Relaxed structures: amorphous Si88H12 at 2.099 g/cm³

A learned potential made each cell by melting and quenching, and DFT then relaxed it at 0 K.

A cell of the glass, at a fixed density (H14Si98), relaxed in r2SCAN+rVV10:
112
Lattice="12.9833 0 0 0 12.9833 0 0 0 12.9833" pbc="T T T"
Si 1.669 9.29 0.147
Si 4.548 5.02 0.219
Si 6.297 6.606 0.322
Si 10.821 5.81 0.389
Si 9.395 9.734 0.442
H 9.895 12.731 0.522
H 8.819 1.681 0.671
Si 1.395 12.382 0.729
Si 5.418 8.712 0.855
Si 7.095 10.429 0.929
Si 2.015 1.618 1.076
Si 0.066 5.816 1.103
H 5.211 1.32 1.28
Si 1.243 3.792 1.765
H 9.582 3.426 2.123
Si 9.446 4.913 2.135
Si 1.156 10.463 2.132
Si 4.062 1.081 2.213
Si 3.393 4.625 2.261
Si 7.443 6.101 2.35
Si 10.014 9.618 2.693
H 9.405 12.81 2.837
Si 4.488 8.397 3
H 0.663 3.676 3.129
Si 0.439 7.031 3.114
Si 6.775 11.021 3.178
Si 12.313 9.231 3.291
Si 2.889 6.64 3.38
Si 4.601 12.052 3.436
H 7.229 2.403 3.463
Si 8.595 7.861 3.455
Si 3.058 10.207 3.481
Si 4.096 2.858 3.679
Si 8.991 11.655 3.694
Si 9.949 6.001 4.176
Si 6.555 8.892 4.182
Si 6.247 2.986 4.438
H 1.451 1.661 4.545
H 12.652 2.923 4.505
Si 6.641 5.276 4.603
H 10.431 1.828 4.777
Si 12.144 6.009 4.829
H 0.216 12.249 5.147
Si 2.627 2.12 5.359
Si 12.742 3.895 5.621
Si 2.991 6.082 5.664
Si 11.704 9.527 5.699
Si 2.227 9.801 5.679
Si 4.821 12.244 5.748
Si 8.598 5.206 5.888
Si 9.1 12.28 6.002
Si 10.103 1.528 6.207
Si 0.364 11.158 6.163
Si 5.256 6.284 6.315
Si 1.939 4.102 6.409
Si 5.983 8.55 6.385
Si 6.513 2.115 6.593
Si 12.346 7.461 6.601
Si 4.296 10.143 6.608
Si 1.689 7.727 6.656
Si 6.891 12.77 6.671
Si 3.173 0.506 6.941
Si 8.549 3.104 6.962
Si 9.76 10.247 7.029
Si 11.814 2.699 7.405
Si 8.768 6.621 7.754
Si 7.872 8.799 7.807
Si 4.65 2.038 7.965
Si 11.005 6.681 8.406
Si 0.051 11.845 8.361
Si 5.508 5.605 8.633
Si 0.064 1.204 8.725
Si 2.019 4.665 8.739
Si 4.138 10.643 8.81
Si 6.158 11.902 8.758
H 1.476 1.645 8.911
Si 1.903 7.095 8.874
Si 11.178 4.354 9.029
Si 10.93 10.636 9.072
Si 9.024 3.448 9.215
Si 4.22 3.833 9.35
Si 7.705 5.452 9.543
Si 2.113 11.574 9.544
Si 5.39 0.81 9.764
Si 3.988 6.935 9.882
Si 11.128 8.34 10.1
Si 7.112 8.924 10.164
Si 4.757 9.035 10.33
Si 9.479 12.032 10.437
Si 9.705 1.423 10.458
Si 0.438 8.115 10.48
Si 7.302 11.204 10.636
Si 3.277 0.251 10.686
Si 12.044 1.354 10.865
Si 12.286 3.709 11.023
Si 1.584 4.091 11
Si 0.938 10.358 11.16
Si 7.767 6.974 11.393
Si 4.715 3.195 11.737
Si 6.351 1.488 11.791
Si 2.966 5.909 11.758
Si 2.631 2.163 11.865
Si 9.89 7.721 12.125
Si 12.649 12.199 12.06
H 11.124 4.66 12.22
Si 8.501 2.195 12.294
H 8.598 3.689 12.34
Si 3.858 9.634 12.413
Si 1.156 7.134 12.507
Si 6.134 12.17 12.55
Si 10.409 11.682 12.573
Si 3.71 11.935 12.594

A cell of the glass, at a fixed density (H12Si94), relaxed in r2SCAN+rVV10:
106
Lattice="12.8019 0 0 0 12.8019 0 0 0 12.8019" pbc="T T T"
Si 11.088 1.943 0.34
Si 4.988 5.389 0.414
Si 8.103 10.865 0.518
Si 6.309 3.455 0.598
Si 5.481 1.254 0.661
Si 10.284 5.382 0.749
Si 8.754 7.195 0.743
Si 7.679 0.342 0.81
Si 2.694 4.485 0.796
Si 1.166 6.289 0.981
Si 11.762 9.635 1.127
Si 10.168 11.321 1.431
Si 6.495 7.1 1.502
Si 2.992 7.647 1.538
Si 1.113 10.756 1.496
Si 1.9 0.277 1.58
Si 6.133 9.511 1.595
Si 9.753 3.394 1.846
Si 12.606 1.222 1.964
Si 12.153 5.493 2.293
Si 10.012 8.463 2.274
Si 3.97 1.369 2.549
Si 7.547 3.222 2.569
Si 2.605 9.566 2.804
Si 8.379 10.059 2.781
Si 3.329 3.748 2.968
Si 7.673 0.929 3.13
Si 12.71 3.205 3.189
Si 3.985 6.094 3.236
Si 11.166 12.556 3.171
Si 4.775 10.517 3.25
Si 5.526 0.018 3.74
Si 6.205 6.72 3.799
Si 10.956 7.009 3.791
Si 10.615 3.082 4.103
Si 7.51 4.839 4.323
Si 9.664 0.977 4.548
Si 12.002 10.902 4.611
Si 1.694 3.404 4.666
Si 1.802 8.55 4.767
Si 12.277 8.558 4.935
Si 8.011 10.507 5.031
Si 2.604 6.453 5.06
Si 9.339 6.044 5.268
Si 6.76 8.493 5.386
H 6.991 4.127 5.534
Si 0.636 5.301 5.646
Si 4.958 9.98 5.575
H 4.722 4.448 5.651
Si 11.088 4.636 5.827
Si 6.23 11.912 5.808
H 4.037 1.738 5.968
Si 10.169 10.759 6.079
Si 0.942 11.388 6.175
Si 2.76 9.877 6.34
Si 2.673 2.16 6.413
Si 4.129 5.447 6.606
Si 10.121 0.188 6.779
Si 8.043 7.267 6.936
Si 11.313 8.94 7.086
Si 1.509 0.438 7.398
Si 6.118 6.15 7.761
Si 2.835 3.941 7.946
Si 12.092 0.869 7.969
Si 0.856 5.188 7.974
Si 6.449 12.783 7.976
H 5.782 1.315 8.055
Si 11.448 4.417 8.142
Si 0.103 10.242 8.142
H 6.461 4.778 8.258
Si 9.783 7.943 8.539
Si 8.68 0.233 8.619
Si 2.351 9.814 8.594
H 5.698 11.83 8.83
Si 2.881 12.096 9.031
Si 11.351 2.509 9.419
Si 10.136 5.804 9.475
Si 12.063 11.972 9.529
H 8.754 5.24 9.552
H 6.952 10.054 9.564
Si 5.398 7.314 9.688
Si 1.717 6.29 9.905
Si 3.211 8.076 9.921
Si 9.12 2.038 10.035
H 8.198 3.208 10.003
Si 3.122 4.371 10.229
Si 9.854 11.782 10.295
Si 10.139 9.427 10.439
H 6.336 4.455 10.546
H 5.385 0.284 10.626
Si 6.506 9.161 10.682
Si 1.257 12.124 10.71
Si 5.18 5.325 10.906
Si 12.354 3.114 11.473
Si 11.304 5.245 11.472
Si 0.212 6.777 11.665
Si 12.161 8.966 11.707
Si 1.97 3.067 11.83
Si 4.566 12.683 11.805
Si 8.468 8.888 11.933
Si 9.403 0.727 11.988
Si 1.357 10.195 12.025
Si 2.366 0.746 12.13
Si 3.258 8.811 12.179
Si 5.098 10.299 12.261
H 7.397 3.56 12.373

A cell of the glass, at a fixed density (H14Si98), relaxed in r2SCAN+rVV10:
112
Lattice="12.9833 0 0 0 12.9833 0 0 0 12.9833" pbc="T T T"
Si 8.118 5.432 0.174
Si 2.884 4.671 0.327
Si 2.103 2.419 0.524
Si 7.578 3.132 0.499
Si 10.462 5.355 0.57
Si 1.722 6.66 0.64
H 2.152 12.211 0.552
Si 3.42 8.329 0.93
Si 10.684 8.97 0.942
Si 1.19 11.136 0.937
H 9.222 8.721 1.193
Si 5.763 8.548 1.421
Si 10.767 0.017 1.569
Si 5.136 12.838 1.627
Si 4.079 2.01 1.702
Si 11.494 2.23 1.845
Si 7.108 6.709 1.931
H 8.581 10.856 2.069
Si 2.307 9.756 2.428
Si 0.817 2.53 2.455
Si 3.767 4.25 2.455
Si 12.579 11.849 2.459
Si 0.486 6.44 2.739
Si 7.961 2.573 2.777
Si 11.031 6.028 2.824
Si 11.752 9.718 2.867
Si 9.02 12.037 2.885
Si 7.019 0.412 3.041
Si 3.979 11.249 3.123
Si 5.511 5.578 3.285
Si 1.67 4.495 3.589
Si 8.899 7.128 3.554
Si 5.358 9.43 3.644
Si 10.165 2.659 3.735
Si 0.62 8.566 3.714
Si 4.036 7.295 3.997
Si 1.74 1.384 4.342
Si 6.932 4.048 4.273
Si 10.329 10.675 4.406
Si 12.846 12.929 4.614
Si 10.6 4.727 4.769
Si 3.486 12.789 4.847
Si 5.75 0.594 5.071
Si 8.985 8.959 5.082
Si 8.406 5.537 5.209
Si 6.917 9.918 5.319
Si 10.848 1.058 5.368
Si 2.214 3.353 5.672
Si 6.29 2.693 6.016
Si 4.303 8.344 5.984
Si 0.209 8.682 6.091
Si 6.972 12.072 6.339
Si 11.565 10.478 6.477
Si 9 0.304 6.747
Si 2.359 9.428 6.716
Si 11.782 4.787 6.823
Si 0.188 12.224 6.85
Si 2.563 11.757 6.854
Si 4.33 3.491 6.973
Si 6.355 8.488 7.113
Si 7.263 6.297 7.209
Si 12.231 1.381 7.346
Si 0.554 3.341 7.334
Si 9.586 9.32 7.397
Si 8.171 2.439 7.55
Si 12.539 6.932 7.693
H 9.677 12.529 7.843
H 3.253 0.86 8.049
Si 5.103 5.467 8.066
Si 9.999 3.859 8.172
Si 6.226 11.782 8.57
Si 4.164 1.867 8.688
Si 10.498 7.632 8.689
Si 7.48 9.727 8.771
Si 8.941 5.872 8.918
Si 3.045 9.216 8.933
Si 3.843 11.457 8.89
Si 11.063 1.978 9.31
Si 3.495 6.94 9.254
Si 1.111 6.481 9.541
Si 1.022 4.117 9.555
Si 7.412 2.744 9.838
H 1.811 9.317 9.766
Si 6.068 0.789 9.882
Si 6.024 4.712 10.088
H 8.735 12.657 10.088
Si 2.911 2.946 10.28
Si 9.737 0.597 10.696
H 3.976 6.767 10.668
Si 7.75 8.539 10.848
Si 10.116 8.482 10.846
H 0.761 10.721 10.806
Si 12.644 2.702 10.897
Si 7.662 6.173 10.894
Si 3.129 12.484 11.037
Si 1.639 1.386 11.453
Si 4.368 4.144 11.606
Si 8.95 2.499 11.72
H 2.845 11.196 11.728
Si 0.529 7.527 11.757
H 5.494 10.428 11.85
Si 0.336 9.94 12.005
Si 11.023 10.255 12.045
Si 5.111 0.349 12.079
H 12.467 12.934 12.053
Si 11.037 12.53 12.276
Si 11.278 7.222 12.468
H 3.324 9.038 12.581
Si 6.653 9.792 12.554
Si 11.066 3.27 12.66
Si 5.397 2.526 12.873
H 7.583 10.894 12.939

A cell of the glass, at a fixed density (H12Si94), relaxed in r2SCAN+rVV10:
106
Lattice="12.8019 0 0 0 12.8019 0 0 0 12.8019" pbc="T T T"
Si 12.703 9.709 0.024
Si 6.073 1.307 0.105
Si 4.08 8.125 0.22
Si 6.325 8.534 0.188
Si 10.629 10.705 0.279
Si 4.616 3.904 0.549
Si 1.928 1.064 0.94
Si 3.59 5.956 0.984
Si 11.142 12.704 1.219
Si 11.544 3.864 1.349
H 9.132 8.178 1.263
Si 10.907 6.141 1.403
Si 0.313 6.926 1.539
Si 9.122 9.621 1.643
Si 6.283 2.839 1.896
Si 1 9.13 2.046
Si 3.361 9.35 2.043
Si 4.96 11.087 2.038
Si 9.118 0.618 2.07
Si 3.05 2.723 2.148
Si 8.687 2.934 2.203
Si 6.815 9.661 2.2
Si 0.244 0.349 2.456
H 9.963 6.5 2.5
Si 11.988 2.428 3.103
Si 3.213 6.125 3.399
Si 0.928 5.788 3.462
Si 4.85 2.078 3.567
Si 1.183 3.509 3.583
H 5.55 7.885 3.742
Si 4.939 12.57 3.804
Si 4.102 8.197 3.932
Si 9.542 9.922 3.865
H 3.919 4.983 4.05
Si 9.016 12.229 4.16
Si 9.955 3.161 4.255
Si 0.431 9.744 4.259
Si 0.936 12.004 4.432
Si 7.358 9.537 4.592
Si 11.254 8.776 4.859
Si 12.142 6.602 4.963
Si 6.763 11.792 4.998
Si 3.221 11.829 5.188
Si 10.695 4.921 5.604
Si 5.041 3.021 5.735
H 5.486 4.444 5.662
Si 0.96 2.706 5.809
Si 3.718 9.56 5.839
Si 10.333 0.307 5.943
Si 12.701 0.584 6.038
Si 1.476 6.391 6.041
H 7.649 5.57 6.097
Si 1.593 8.711 6.072
Si 8.921 2.178 6.263
Si 3.063 2.603 6.894
Si 8.885 5.552 6.945
Si 7.274 8.906 6.907
Si 6.667 1.855 7.017
Si 12.161 3.899 7.148
Si 10.914 9.157 7.101
Si 3.103 0.248 7.172
Si 6.358 12.4 7.253
Si 10.137 11.329 7.432
Si 5.049 8.754 7.643
H 4.571 7.339 7.77
Si 9.111 7.729 7.792
Si 0.3 9.131 7.966
Si 7.937 10.91 7.954
Si 1.009 0.194 8.103
Si 0.757 5.484 8.071
Si 8.856 3.579 8.232
Si 2.334 3.825 8.78
Si 4.523 12.218 8.798
Si 10.961 3.197 9.088
H 8.957 7.74 9.282
Si 0.651 11.05 9.272
Si 7.028 2.425 9.352
Si 0.098 7.325 9.402
Si 11.265 11.727 9.424
H 3.479 4.252 9.644
Si 4.613 9.978 9.639
Si 1.574 1.834 9.727
H 3.119 6.326 9.924
Si 10.636 1.047 10.044
Si 8.355 0.605 10.32
Si 8.072 11.028 10.255
Si 3.696 1.038 10.375
Si 2.039 7.101 10.6
Si 10.181 10.276 10.86
Si 10.938 4.466 11.105
Si 11.544 8.302 11.144
Si 3.033 9.082 11.132
Si 5.231 2.659 11.201
Si 6.211 10.278 11.382
Si 1.502 10.803 11.462
H 8.794 6.744 11.726
Si 0.74 2.018 11.938
Si 10.246 6.531 11.962
Si 11.347 1.344 12.236
Si 3.015 12.486 12.187
Si 0.153 4.184 12.321
Si 8.32 1.07 12.618
Si 1.559 6.001 12.607
H 7.161 7.363 12.624
Si 9.721 3.052 12.707
Si 5.196 11.936 12.749

A cell of the glass, at a fixed density (H14Si98), relaxed in r2SCAN+rVV10:
112
Lattice="12.9833 0 0 0 12.9833 0 0 0 12.9833" pbc="T T T"
H 4.906 9.07 0.313
Si 4.341 1.353 0.362
Si 12.607 9.594 0.529
Si 2.595 11.207 0.472
Si 11.611 4.185 0.67
Si 10.206 9.616 0.673
Si 0.068 0.7 0.78
Si 1.038 3.869 0.764
Si 10.489 7.283 0.846
Si 5.586 12.283 0.82
H 6.902 4.406 0.912
Si 2.075 1.767 1.175
Si 3.78 9.282 1.282
H 9.459 6.426 1.511
Si 3.188 7.015 1.532
Si 0.566 11.514 1.537
H 6.798 12.921 1.461
Si 12.661 7.518 1.74
Si 9.62 0.347 1.939
Si 1.281 5.76 2.189
Si 11.617 1.556 2.434
Si 5 2.27 2.541
H 3.781 5.149 2.65
H 6.123 5.435 2.647
Si 9.968 11.03 2.595
Si 4.674 10.991 2.658
Si 11.019 3.801 2.915
H 7.806 4.325 3.022
Si 5.054 4.575 3.216
Si 2.943 1.45 3.307
Si 8.422 1.278 3.734
Si 8.838 3.55 3.757
Si 0.669 11.85 3.831
H 2.754 7.642 3.903
Si 12.557 8.319 3.896
Si 3.012 12.151 3.948
H 9.818 6.839 3.975
Si 6.175 0.975 4.11
Si 11.762 10.509 4.151
Si 6.348 11.449 4.309
Si 12.809 0.966 4.394
Si 1.237 4.657 4.469
Si 8.648 10.783 4.518
H 2.259 9.855 4.607
Si 1.777 8.449 4.704
Si 11.041 6.803 4.838
Si 11.959 4.647 4.916
Si 1.703 2.349 5.027
Si 9.163 12.918 5.501
Si 4.855 4.658 5.575
H 7.179 8.423 5.934
Si 5.439 2.333 6.022
Si 11.256 0.973 6.119
Si 8.824 3.904 6.078
Si 2.634 5.34 6.19
Si 3.475 12.174 6.277
H 8.644 5.358 6.412
Si 11.044 10.261 6.389
Si 11 3.282 6.621
Si 5.632 11.322 6.567
Si 1.907 7.561 6.823
Si 10.785 7.941 6.809
Si 3.41 1.473 6.872
Si 5.776 5.95 7.343
Si 6.96 7.989 7.347
Si 7.67 12.288 7.31
Si 7.32 2.697 7.439
Si 2.26 10.916 7.882
Si 12.874 10.988 7.855
Si 12.771 7.58 7.964
Si 9.534 11.07 8.023
Si 12.314 0.296 8.094
Si 5.399 9.566 8.165
Si 2.325 4.77 8.43
Si 9.068 7.703 8.404
Si 3.138 8.647 8.52
Si 6.883 4.478 8.809
Si 8.066 0.988 8.871
Si 11.668 3.68 8.887
Si 0.146 5.493 8.869
Si 4.094 6.344 8.913
Si 10.215 0.057 9.095
Si 3.672 1.308 9.362
Si 12.275 9.406 9.483
Si 8.594 5.814 9.64
Si 0.038 1.898 9.681
Si 9.853 9.485 9.716
Si 3.231 12.003 9.751
Si 2.138 2.97 9.944
Si 5.153 10.6 10.29
Si 10.28 4.543 10.549
Si 2.098 7.975 10.838
Si 6.034 3.99 10.948
Si 0.501 6.211 11.009
Si 5.208 6.178 11.025
Si 7.269 0.708 11.12
Si 5.207 1.853 11.143
H 4.5 9.482 11.056
Si 0.645 9.688 11.395
Si 1.614 11.806 11.394
Si 10.467 12.574 11.357
Si 12.73 0.342 11.512
Si 7.462 6.614 11.545
Si 9.188 10.572 11.744
Si 1.983 4.542 11.772
Si 6.801 11.477 11.766
Si 11.41 5.996 12.084
H 7.902 7.932 12.099
Si 3.313 6.457 12.256
Si 9.709 3.316 12.465
Si 9.14 1.063 12.617
Si 7.655 4.527 12.615

A cell of the glass, at a fixed density (H12Si93), relaxed in r2SCAN+rVV10:
105
Lattice="12.7566 0 0 0 12.7566 0 0 0 12.7566" pbc="T T T"
Si 10.646 5.236 0.132
Si 6.822 2.147 0.193
Si 2.381 8.118 0.291
Si 6.393 12.595 0.327
Si 10.464 2.912 0.64
Si 6.728 6.377 0.627
Si 4.483 9.096 0.591
H 1.652 2.669 0.668
H 1.782 4.922 0.686
Si 2.748 12.518 0.786
Si 2.963 2.078 1.057
H 1.343 8.737 1.175
Si 4.901 5.022 1.32
Si 2.694 5.951 1.269
Si 8.263 9.728 1.585
Si 8.353 3.008 1.728
Si 0.854 11.376 1.731
Si 6.295 8.406 1.9
Si 10.279 8.472 1.909
Si 4.042 10.994 1.985
Si 10.163 6.152 2.271
H 0.339 3.303 2.425
Si 8.013 5.355 2.418
Si 11.883 2.424 2.459
Si 5.975 12.047 2.651
Si 12.621 0.295 3.032
Si 3.33 2.149 3.371
Si 2.358 10.159 3.404
Si 2.355 6.047 3.619
Si 7.796 10.872 3.583
Si 5.473 4.535 3.686
Si 8.654 2.1 3.831
Si 10.955 9.477 3.94
Si 5.225 0.973 4.114
Si 5.621 8.221 4.171
Si 11.128 11.81 4.321
Si 1.634 0.915 4.405
Si 10.713 2.991 4.448
Si 10.946 5.343 4.36
Si 3.198 8.101 4.41
Si 6.889 6.266 4.465
Si 8.942 12.633 4.535
Si 8.741 8.826 4.564
Si 6.624 2.731 4.708
Si 0.338 6.169 4.716
Si 3.304 4.199 4.809
Si 2.469 11.661 5.226
Si 12.23 8.244 5.498
Si 6.465 9.475 6.031
Si 4.461 12.613 6.02
Si 1.906 2.44 6.161
Si 10.925 6.542 6.423
Si 11.621 12.256 6.541
Si 11.047 1.907 6.562
Si 7.413 5.593 6.715
Si 2.732 8.215 6.761
Si 8.645 9.047 6.891
Si 8.314 12.569 6.914
Si 7.014 3.257 6.984
Si 0.128 5.412 6.952
Si 3.917 4.851 7.053
Si 1.017 11.485 7.085
Si 6.218 11.537 7.085
Si 0.68 9.203 7.336
Si 0.076 3.139 7.44
Si 4.919 8.594 7.541
Si 3.48 1.306 7.565
Si 8.895 1.946 7.649
Si 9.89 10.99 7.64
Si 9.076 6.868 7.738
Si 2.154 6.177 7.783
Si 5.529 6.4 7.773
Si 4.926 3.073 8.246
H 0.365 2.944 8.895
Si 2.31 12.403 8.858
Si 5.638 10.255 9.063
H 10.173 3.837 9.575
Si 12.654 8.841 9.597
H 1.39 0.293 9.85
Si 10.761 10.458 9.766
Si 9.344 2.609 9.862
Si 9.552 6.606 10.042
Si 2.779 6.708 9.969
Si 5.086 6.272 10.091
Si 3.583 10.763 10.158
Si 5.289 3.929 10.476
Si 9.412 8.818 10.704
Si 2.076 8.854 10.712
Si 7.224 9.617 10.792
H 4.34 0.799 10.937
H 2.197 5.732 10.943
H 0.199 6.032 10.941
Si 11.714 6.845 11.05
H 12.058 1.551 11.053
Si 7.513 3.422 11.084
Si 10.626 1.467 11.492
H 0.396 11.078 11.575
Si 5.842 7.941 11.685
Si 10.273 11.885 11.705
Si 4.297 12.318 11.805
Si 8.487 5.439 11.865
Si 8.088 11.109 12.419
Si 11.106 8.667 12.47
Si 4.724 3.149 12.696
Si 12.166 10.779 12.66
